Relaxed crystal structures

Sc2SnN (P63/mmc), relaxed in r2SCAN+rVV10:
{"group": "P6_3/mmc", "cell": {"a": 3.286, "c": 14.359}, "sites": [["Sc", "4f", "1/3", "2/3", 0.5823], ["Sn", "2c", "1/3", "2/3", 0.25], ["N", "2a", 0, 0, 0]]}
